Relaxed surfaces of Fe5Pt4 (I4/mmm)

Miller indices refer to the conventional cell with roughly a = 2.7 Å, c = 33.0 Å. A slab's termination, or an adsorbate's site, needn't be the most stable one. Unless it was free, the lattice is the bulk crystal's, which may come from another functional.

A (109) slab (25 Fe and 20 Pt atoms, net moment 88.3 μB), relaxed in r2SCAN:
45
Lattice="2.7379 0 0 -1.369 20.5864 0 0 0 23.1267" pbc="T T F"
Fe 0 5.064 6.842
Fe 1.369 7.283 6.793
Fe 1.369 11.878 7.016
Pt 1.369 2.771 7.069
Pt 0 9.577 7.119
Fe 1.369 16.476 7.296
Fe 0 0.441 7.365
Pt 0 14.172 7.395
Pt 0 18.753 7.661
Fe 1.369 4.871 8.909
Pt 0 7.131 8.98
Fe 0 2.714 9.235
Pt 0 11.771 9.237
Fe 1.369 9.411 9.289
Pt 0 16.413 9.523
Pt 1.369 0.447 9.631
Fe 1.369 14.04 9.569
Fe 1.369 18.683 9.862
Pt 0 5.351 11.116
Fe 1.369 3.12 11.322
Fe 1.369 7.731 11.293
Pt 0 10.069 11.424
Fe 1.369 12.393 11.563
Pt 0 14.717 11.703
Fe 0 1.08 11.805
Fe 1.369 17.055 11.834
Pt 0 19.435 12.011
Fe 1.369 6.103 13.265
Pt 0 3.753 13.495
Pt 0 8.373 13.604
Fe 1.369 10.746 13.557
Fe 1.369 15.375 13.838
Fe 1.369 1.486 13.892
Pt 0 13.015 13.89
Pt 0 17.655 14.147
Fe 1.369 19.916 14.217
Pt 0 6.033 15.466
Pt 0 10.614 15.732
Fe 1.369 3.759 15.762
Fe 1.369 8.311 15.831
Pt 0 15.21 16.007
Pt 0 1.429 16.058
Fe 1.369 12.908 16.111
Fe 1.369 17.504 16.333
Fe 0 19.722 16.284

A (107) slab (25 Fe and 20 Pt atoms, net moment 88.2 μB), relaxed in r2SCAN:
45
Lattice="2.7379 0 0 -1.369 19.0743 0 0 0 25.7119" pbc="T T F"
Fe 0 6.394 7.181
Pt 1.369 4.209 7.394
Fe 0 1.956 7.719
Pt 0 18.853 7.986
Fe 1.369 16.608 8.067
Fe 1.369 12.153 8.461
Pt 0 14.438 8.47
Fe 1.369 7.646 8.86
Pt 0 9.945 8.89
Fe 0 5.239 9.348
Pt 1.369 2.885 9.803
Fe 0 0.502 10.125
Pt 0 17.199 10.238
Fe 1.369 14.883 10.63
Pt 0 12.578 10.661
Pt 0 7.995 11.072
Fe 1.369 10.28 11.055
Fe 1.369 5.811 11.368
Fe 0 3.748 11.845
Pt 1.369 1.512 12.226
Fe 1.369 18.242 12.373
Pt 0 15.896 12.638
Fe 1.369 13.572 12.856
Pt 0 11.248 13.074
Fe 1.369 8.902 13.339
Pt 0 6.558 13.486
Fe 1.369 4.322 13.867
Fe 0 2.259 14.344
Pt 1.369 0.075 14.64
Fe 1.369 16.864 14.657
Fe 1.369 12.261 15.082
Pt 0 14.566 15.051
Pt 0 9.945 15.474
Fe 1.369 7.568 15.587
Pt 0 5.185 15.909
Fe 1.369 2.831 16.364
Pt 0 17.199 16.822
Fe 0 0.424 16.852
Pt 0 12.706 17.242
Fe 1.369 14.991 17.251
Fe 1.369 10.536 17.645
Pt 0 8.291 17.726
Fe 1.369 6.114 17.993
Pt 0 3.861 18.318
Fe 1.369 1.676 18.531

A (105) slab (50 Fe and 40 Pt atoms, net moment 174.4 μB), relaxed in r2SCAN:
90
Lattice="5.4759 0 0 -1.369 17.8564 0 0 0 26.864" pbc="T T F"
Fe -0.001 7.772 7.5
Fe 2.737 7.775 7.5
Fe 4.107 17.81 7.455
Pt 0.027 15.675 7.767
Pt 2.711 15.674 7.766
Pt 1.369 5.638 8.022
Pt 4.105 5.636 8.022
Fe 1.369 13.437 8.346
Fe 4.107 13.482 8.337
Fe 0 3.432 8.697
Fe 2.737 3.431 8.708
Pt -0.004 11.279 8.674
Pt 2.742 11.279 8.674
Pt 1.381 1.283 9.107
Pt 4.095 1.282 9.107
Fe 1.368 9.085 9.103
Fe 4.107 9.078 9.108
Fe 1.369 16.897 9.635
Fe 4.106 16.864 9.693
Fe 0 6.894 9.833
Fe 2.738 6.896 9.833
Pt 0.006 14.65 10.277
Pt 2.731 14.651 10.277
Pt 1.368 4.714 10.608
Pt 4.107 4.715 10.608
Fe 1.369 12.313 10.669
Fe 4.107 12.322 10.663
Fe 0 2.428 11.105
Fe 2.738 2.438 11.153
Pt 0 9.99 11.158
Pt 2.738 9.99 11.158
Pt 1.373 0.168 11.664
Pt 4.103 0.169 11.664
Fe 1.368 7.847 11.723
Fe 4.107 7.847 11.728
Fe 1.369 15.76 12.287
Fe 4.106 15.767 12.267
Fe 0 5.846 12.498
Fe 2.737 5.847 12.497
Pt 0 13.453 12.681
Pt 2.738 13.453 12.68
Pt 1.368 3.673 13.149
Pt 4.108 3.673 13.149
Fe 1.369 11.213 13.199
Fe 4.107 11.213 13.188
Fe 0 1.396 13.665
Fe 2.738 1.396 13.676
Pt 0.001 8.935 13.715
Pt 2.737 8.936 13.715
Pt 0 17.012 14.183
Pt 2.738 17.012 14.184
Fe 1.369 6.763 14.366
Fe 4.107 6.762 14.367
Fe 1.37 14.698 14.597
Fe 4.107 14.705 14.577
Fe 0.001 4.762 15.141
Fe 2.737 4.762 15.136
Pt -0.004 12.44 15.2
Pt 2.742 12.439 15.2
Pt 1.369 2.618 15.706
Pt 4.107 2.619 15.706
Fe 4.107 10.171 15.711
Fe 1.369 10.18 15.759
Fe 0 0.296 16.195
Fe 2.738 0.286 16.2
Pt 0.001 7.894 16.256
Pt 2.738 7.894 16.256
Pt -0.006 15.815 16.587
Pt 2.745 15.814 16.587
Fe 1.369 5.715 17.031
Fe 4.107 5.713 17.031
Fe 1.369 13.601 17.171
Fe 4.107 13.568 17.229
Fe 0.001 3.524 17.761
Fe 2.738 3.53 17.756
Pt -0.012 11.326 17.757
Pt 2.75 11.327 17.757
Pt 1.373 1.329 18.19
Pt 4.103 1.33 18.19
Fe 1.369 9.176 18.167
Fe 4.108 9.178 18.156
Fe 1.369 16.983 18.527
Fe 4.107 17.028 18.518
Pt -0.001 6.971 18.842
Pt 2.74 6.972 18.842
Pt -0.027 14.79 19.097
Pt 2.765 14.791 19.098
Fe 1.37 4.836 19.364
Fe 4.107 4.834 19.364
Fe 1.369 12.655 19.409

A (103) slab (20 Fe and 16 Pt atoms, net moment 70.2 μB), relaxed in r2SCAN with the first 18 atoms held:
36
Lattice="2.7379 0 0 -1.369 16.996 0 0 0 25.7455" pbc="T T F"
Fe 1.369 8.481 10.633
Pt 0 14.204 10.647
Fe 0 2.946 10.665
Pt 1.369 0.808 11.543
Fe 1.369 12.066 11.525
Fe 0 6.53 11.558
Pt 0 9.9 12.397
Fe 1.369 15.673 12.424
Pt 1.369 4.45 12.45
Fe 0 2.284 13.322
Fe 1.369 7.82 13.29
Pt 0 13.542 13.304
Pt 1.369 0.146 14.2
Fe 0 5.868 14.214
Fe 1.369 11.404 14.182
Pt 1.369 3.788 15.107
Pt 0 9.238 15.054
Fe 1.369 15.011 15.08
Fe 1.369 16.909 7.356
Pt 0 14.811 8.011
Pt 1.369 1.478 8.896
Fe 1.369 12.709 8.907
Fe 0 7.218 9.065
Pt 0 10.64 9.733
Fe 1.369 16.347 9.716
Pt 1.369 5.147 9.819
Fe 0 1.594 16.028
Fe 1.369 7.14 15.996
Pt 0 12.853 15.956
Fe 1.369 10.775 16.74
Pt 0 16.423 16.839
Fe 0 5.092 16.928
Pt 0 8.635 17.678
Pt 1.369 3.047 17.791
Fe 0 0.958 18.387
Fe 1.369 6.545 18.385

A (109) slab (20 Fe and 16 Pt atoms, net moment 67 μB), relaxed in RPBE:
36
Lattice="2.7471 0 0 -1.3736 20.9719 0 0 0 20.9664" pbc="T T F"
Fe 0 4.767 6.916
Fe 1.374 7.046 6.852
Fe 1.374 11.716 7.039
Pt 0 9.422 7.061
Pt 0 14.082 7.226
Fe 1.374 16.378 7.238
Pt 1.374 2.499 7.319
Pt 0 18.774 7.38
Fe 0 0.101 7.498
Fe 1.374 5.125 8.975
Pt 0 7.411 9.066
Fe 1.374 9.752 9.308
Pt 0 12.118 9.275
Fe 0 3.014 9.447
Fe 1.374 14.5 9.457
Pt 0 16.877 9.451
Fe 1.374 19.299 9.586
Pt 1.374 0.723 9.725
Pt 0 5.675 11.242
Fe 1.374 8.071 11.381
Fe 1.374 3.385 11.519
Pt 0 10.493 11.515
Fe 1.374 12.87 11.509
Pt 0 15.252 11.691
Fe 1.374 17.618 11.659
Pt 0 19.959 11.901
Fe 0 1.274 11.992
Fe 1.374 6.297 13.469
Pt 0 3.899 13.647
Pt 0 8.596 13.586
Fe 1.374 10.992 13.728
Pt 0 13.288 13.74
Fe 1.374 15.654 13.928
Pt 0 17.948 13.905
Fe 1.374 1.631 14.051
Fe 1.374 20.324 14.114

A (109) slab with H added as an adsorbate (40 Fe, 1 H and 32 Pt atoms, net moment 135.2 μB), relaxed in RPBE with the first 36 atoms held:
73
Lattice="5.4942 0 0 -1.3736 20.9719 0 0 0 20.9664" pbc="T T F"
Fe 1.374 7.046 5.602
Fe 4.121 7.046 5.602
Fe 0 4.767 5.666
Fe 2.747 4.767 5.666
Pt 0 9.422 5.811
Pt 2.747 9.422 5.811
Fe 1.374 11.716 5.789
Fe 4.121 11.716 5.789
Pt 0 14.082 5.976
Pt 2.747 14.082 5.976
Fe 1.374 16.378 5.988
Fe 4.121 16.378 5.988
Pt 1.374 2.499 6.069
Pt 4.121 2.499 6.069
Pt 0 18.774 6.13
Pt 2.747 18.774 6.13
Fe 0 0.101 6.248
Fe 2.747 0.101 6.248
Fe 1.374 5.125 7.725
Fe 4.121 5.125 7.725
Pt 0 7.411 7.816
Pt 2.747 7.411 7.816
Pt 0 12.118 8.025
Pt 2.747 12.118 8.025
Fe 1.374 9.752 8.058
Fe 4.121 9.752 8.058
Fe 0 3.014 8.197
Fe 2.747 3.014 8.197
Fe 1.374 14.5 8.207
Fe 4.121 14.5 8.207
Pt 0 16.877 8.201
Pt 2.747 16.877 8.201
Fe 1.374 19.299 8.336
Fe 4.121 19.299 8.336
Pt 1.374 0.723 8.475
Pt 4.121 0.723 8.475
Pt 0 5.676 9.993
Pt 2.748 5.676 9.992
Fe 1.375 8.072 10.131
Fe 4.121 8.072 10.131
Fe 1.374 3.391 10.274
Fe 4.121 3.387 10.278
Pt 0.001 10.494 10.27
Pt 2.748 10.494 10.27
Fe 1.374 12.87 10.258
Fe 4.121 12.87 10.258
Pt 2.747 15.249 10.443
Pt 0 15.254 10.445
Fe 1.387 17.622 10.405
Fe 4.109 17.623 10.405
Pt 0.001 19.94 10.626
Fe 0.013 1.277 10.732
Fe 2.736 1.278 10.731
Pt 2.748 19.985 10.698
Fe 1.374 6.289 12.223
Fe 4.121 6.286 12.222
Pt 0 8.585 12.337
Pt 2.748 8.586 12.337
Pt 0.003 3.889 12.402
Pt 2.745 3.89 12.402
Fe 1.374 10.978 12.487
Fe 4.122 10.978 12.486
Pt 0.001 13.276 12.489
Pt 2.748 13.271 12.49
Pt 0.001 17.906 12.632
Fe 1.385 15.633 12.684
Fe 4.111 15.633 12.683
Pt 2.748 17.939 12.66
Fe 1.374 1.611 12.832
Fe 4.121 1.641 12.777
Fe 1.351 20.312 12.895
Fe 4.145 20.312 12.895
H 1.374 0.098 13.85

A (109) slab with H added as an adsorbate (40 Fe, 1 H and 32 Pt atoms, net moment 135.2 μB), relaxed in RPBE with the first 36 atoms held:
73
Lattice="5.4942 0 0 -1.3736 20.9719 0 0 0 20.9664" pbc="T T F"
Fe 1.374 7.046 5.602
Fe 4.121 7.046 5.602
Fe 0 4.767 5.666
Fe 2.747 4.767 5.666
Pt 0 9.422 5.811
Pt 2.747 9.422 5.811
Fe 1.374 11.716 5.789
Fe 4.121 11.716 5.789
Pt 0 14.082 5.976
Pt 2.747 14.082 5.976
Fe 1.374 16.378 5.988
Fe 4.121 16.378 5.988
Pt 1.374 2.499 6.069
Pt 4.121 2.499 6.069
Pt 0 18.774 6.13
Pt 2.747 18.774 6.13
Fe 0 0.101 6.248
Fe 2.747 0.101 6.248
Fe 1.374 5.125 7.725
Fe 4.121 5.125 7.725
Pt 0 7.411 7.816
Pt 2.747 7.411 7.816
Pt 0 12.118 8.025
Pt 2.747 12.118 8.025
Fe 1.374 9.752 8.058
Fe 4.121 9.752 8.058
Fe 0 3.014 8.197
Fe 2.747 3.014 8.197
Fe 1.374 14.5 8.207
Fe 4.121 14.5 8.207
Pt 0 16.877 8.201
Pt 2.747 16.877 8.201
Fe 1.374 19.299 8.336
Fe 4.121 19.299 8.336
Pt 1.374 0.723 8.475
Pt 4.121 0.723 8.475
Pt 0 5.676 9.993
Pt 2.748 5.676 9.995
Fe 1.374 8.072 10.131
Fe 4.122 8.072 10.131
Fe 1.374 3.383 10.271
Fe 4.121 3.383 10.271
Pt 0 10.495 10.268
Pt 2.748 10.494 10.268
Fe 1.374 12.869 10.262
Fe 4.121 12.87 10.261
Pt 0 15.251 10.445
Pt 2.747 15.251 10.445
Fe 1.374 17.614 10.412
Fe 4.121 17.613 10.407
Pt -0.001 19.952 10.639
Pt 2.749 19.953 10.639
Fe 0.001 1.279 10.741
Fe 2.748 1.269 10.786
Fe 1.379 6.298 12.221
Fe 4.115 6.298 12.221
Pt 0 8.593 12.335
Pt 2.748 8.596 12.336
Pt 0 3.931 12.39
Pt 2.748 3.885 12.394
Fe 1.374 10.99 12.482
Fe 4.121 10.99 12.482
Pt 0.001 13.287 12.493
Pt 2.748 13.286 12.493
Fe 4.121 15.65 12.683
Fe 1.374 15.65 12.682
Pt -0.002 17.952 12.651
Pt 2.751 17.952 12.651
Fe 1.375 1.647 12.846
Fe 4.12 1.648 12.846
Fe 1.374 20.306 12.837
Fe 4.121 20.352 12.871
H 0.001 0.865 13.817

A (109) slab (40 Fe and 32 Pt atoms, net moment 135.5 μB), relaxed in RPBE with the first 36 atoms held:
72
Lattice="5.4942 0 0 -1.3736 20.9719 0 0 0 20.9664" pbc="T T F"
Fe 1.374 7.046 5.602
Fe 4.121 7.046 5.602
Fe 0 4.767 5.666
Fe 2.747 4.767 5.666
Pt 0 9.422 5.811
Pt 2.747 9.422 5.811
Fe 1.374 11.716 5.789
Fe 4.121 11.716 5.789
Pt 0 14.082 5.976
Pt 2.747 14.082 5.976
Fe 1.374 16.378 5.988
Fe 4.121 16.378 5.988
Pt 1.374 2.499 6.069
Pt 4.121 2.499 6.069
Pt 0 18.774 6.13
Pt 2.747 18.774 6.13
Fe 0 0.101 6.248
Fe 2.747 0.101 6.248
Fe 1.374 5.125 7.725
Fe 4.121 5.125 7.725
Pt 0 7.411 7.816
Pt 2.747 7.411 7.816
Pt 0 12.118 8.025
Pt 2.747 12.118 8.025
Fe 1.374 9.752 8.058
Fe 4.121 9.752 8.058
Fe 0 3.014 8.197
Fe 2.747 3.014 8.197
Fe 1.374 14.5 8.207
Fe 4.121 14.5 8.207
Pt 0 16.877 8.201
Pt 2.747 16.877 8.201
Fe 1.374 19.299 8.336
Fe 4.121 19.299 8.336
Pt 1.374 0.723 8.475
Pt 4.121 0.723 8.475
Pt 0 5.674 9.993
Pt 2.748 5.674 9.993
Fe 1.374 8.071 10.133
Fe 4.122 8.071 10.133
Fe 1.374 3.386 10.275
Fe 4.121 3.386 10.275
Pt 0 10.494 10.269
Pt 2.748 10.493 10.269
Fe 1.375 12.869 10.262
Fe 4.121 12.869 10.262
Pt 0 15.253 10.444
Pt 2.747 15.253 10.444
Fe 1.374 17.618 10.409
Fe 4.122 17.618 10.409
Fe 0.001 1.271 10.74
Fe 2.747 1.271 10.74
Pt 0.001 19.959 10.654
Pt 2.748 19.96 10.656
Fe 1.374 6.293 12.22
Fe 4.121 6.294 12.22
Pt 0.001 8.592 12.338
Pt 2.748 8.591 12.337
Pt 0 3.895 12.401
Pt 2.748 3.895 12.401
Fe 1.375 10.987 12.483
Fe 4.121 10.987 12.483
Pt 0.001 13.283 12.491
Pt 2.748 13.283 12.492
Fe 1.373 15.645 12.682
Fe 4.123 15.645 12.682
Pt 0.001 17.94 12.654
Pt 2.748 17.939 12.655
Fe 1.374 1.631 12.804
Fe 4.121 1.626 12.8
Fe 1.375 20.314 12.87
Fe 4.121 20.314 12.87
